Relaxed surfaces of CuReO4 (P3121)

Miller indices refer to the conventional cell with roughly a = 5.6 Å, c = 12.5 Å. A slab's termination, or an adsorbate's site, needn't be the most stable one. Unless it was free, the lattice is the bulk crystal's, which may come from another functional.

A (01-12) slab (9 Cu, 36 O and 9 Re atoms), relaxed in r2SCAN with the first 18 atoms held:
54
Lattice="5.3817 0 0 0 15.2127 0 0 0 25.9099" pbc="T T F"
O 1.492 11.596 11.283
O 3.935 4.036 11.585
O 3.608 13.471 12.373
O 0.563 5.796 12.527
Cu 1.541 1.635 12.608
Re 4.262 9.273 12.649
O 0.529 15.108 12.785
O 3.328 1.046 12.941
Re 4.931 4.439 12.955
O 3.328 7.832 12.969
Cu 2.3 12.046 12.955
O 0.529 8.983 13.125
Cu 1.541 7.244 13.302
Re 4.262 14.818 13.261
O 0.563 3.082 13.383
O 3.608 10.621 13.537
O 3.935 4.842 14.325
O 1.492 12.495 14.627
O 1.658 5.693 6.762
O 0.692 1.277 7.982
Re 1.35 5.976 8.407
O 0.538 7.525 8.582
O 2.843 2.95 8.749
O 0.822 10.529 8.779
O 0.329 4.707 9.043
O 3.047 12.312 9.008
Re 1.856 1.583 9.187
O 2.858 5.98 9.289
O 0.429 13.326 9.268
Cu 4.14 14.07 9.272
O 2.886 0.177 9.413
Cu 5.198 8.907 9.546
Cu 3.926 4.307 9.633
Re 1.449 11.938 9.572
O 1.042 1.927 10.693
O 4.194 9.631 10.925
O 4.194 14.46 14.985
O 1.042 6.952 15.217
Cu 3.926 4.571 16.277
Re 1.449 12.153 16.338
Cu 5.198 15.185 16.363
O 2.886 8.701 16.497
O 2.858 2.899 16.621
Cu 4.14 10.021 16.638
O 0.429 10.765 16.642
Re 1.856 7.296 16.723
O 0.329 4.171 16.867
O 3.047 11.78 16.902
O 0.822 13.562 17.131
O 2.843 5.928 17.161
O 0.538 1.353 17.328
Re 1.35 2.902 17.503
O 0.692 7.601 17.928
O 1.658 3.186 19.148

A (10-12) slab (9 Cu, 36 O and 9 Re atoms), relaxed in r2SCAN with the first 18 atoms held:
54
Lattice="5.3817 0 0 0 15.2127 0 0 0 26.7835" pbc="T T F"
O 0.563 7.477 12.184
O 3.608 14.916 12.157
O 1.492 2.129 12.54
Re 1.571 3.873 12.47
Cu 4.232 11.447 12.511
O 3.22 4.406 12.632
O 3.935 9.455 12.66
O 0.637 11.916 12.998
Cu 2.3 0.622 13.392
Re 4.931 8.229 13.392
O 0.637 4.541 13.786
O 3.935 7.003 14.123
O 3.22 12.052 14.151
O 1.492 14.328 14.243
Cu 4.232 5.01 14.273
Re 1.571 12.585 14.314
O 3.608 1.541 14.627
O 0.563 8.981 14.599
O 3.453 7.238 7.376
O 2.073 12.001 8.346
O 4.154 4.942 8.822
Re 4.146 6.704 8.831
O 3.983 9.938 8.777
O 0.396 7.292 8.985
Cu 1.373 13.479 9.192
O 2.91 14.868 9.401
Re 2.818 10.922 9.537
Cu 4.668 3.603 9.996
O 3.214 7.247 10.209
O 0.232 14.521 10.172
O 1.615 9.913 10.287
Re 4.118 0.124 10.547
O 4.339 1.857 10.467
Cu 1.431 7.96 10.531
O 3.603 11.907 10.764
O 0.897 4.364 10.939
O 0.897 12.094 15.844
O 3.603 4.551 16.019
Re 4.118 1.121 16.236
Cu 1.431 8.497 16.253
O 4.339 14.601 16.316
O 1.615 6.545 16.497
O 0.232 1.937 16.612
O 3.214 9.211 16.575
Cu 4.668 12.854 16.788
Re 2.818 5.536 17.247
O 2.91 1.59 17.383
Cu 1.373 2.979 17.591
O 0.396 9.166 17.799
O 3.983 6.52 18.007
Re 4.146 9.754 17.953
O 4.154 11.516 17.961
O 2.073 4.456 18.438
O 3.453 9.22 19.408

A (10-10) slab (9 Cu, 36 O and 9 Re atoms), relaxed in r2SCAN with the first 34 atoms held:
54
Lattice="5.3817 0 0 0 12.0224 0 0 0 32.3373" pbc="T T F"
O 0.918 9.498 11.921
O 0.563 3.338 12.001
O 3.935 1.483 12.837
O 4.182 7.346 13.104
O 3.22 10.54 13.25
Re 1.571 10.019 13.448
Cu 1.541 4.007 13.5
O 3.328 4.677 13.598
O 0.637 11.353 14.079
Cu 4.232 0 14.176
Re 4.262 6.011 14.228
O 0.529 5.49 14.426
O 1.492 8.684 14.572
O 1.244 2.525 14.839
O 3.253 0.669 15.675
O 3.608 6.532 15.756
Re 2.24 2.004 16.169
Cu 2.3 8.015 16.169
O 3.608 9.498 16.581
O 3.253 3.338 16.662
O 1.244 1.483 17.498
O 1.492 7.346 17.765
O 0.529 10.54 17.911
Re 4.262 10.019 18.109
Cu 4.232 4.007 18.161
O 0.637 4.677 18.259
O 3.328 11.353 18.739
Cu 1.541 0 18.837
Re 1.571 6.011 18.889
O 3.22 5.49 19.087
O 4.182 8.684 19.233
O 3.935 2.525 19.5
O 0.563 0.669 20.336
O 0.918 6.532 20.417
O 3.938 9.722 7.232
O 0.756 10.59 8.75
Re 4.475 10.078 8.8
O 3.537 11.392 9.492
O 4.315 8.646 9.812
Cu 1.815 11.834 9.964
O 3.908 2.54 10.232
O 0.571 0.698 10.977
Re 4.92 2.017 11.497
Cu 4.638 8.318 11.61
Cu 4.638 7.712 20.728
Re 4.92 1.991 20.841
O 0.571 3.31 21.36
O 3.908 1.468 22.105
Cu 1.815 4.196 22.373
O 4.315 7.384 22.526
O 3.537 4.638 22.845
Re 4.475 5.952 23.537
O 0.756 5.44 23.588
O 3.938 6.308 25.105
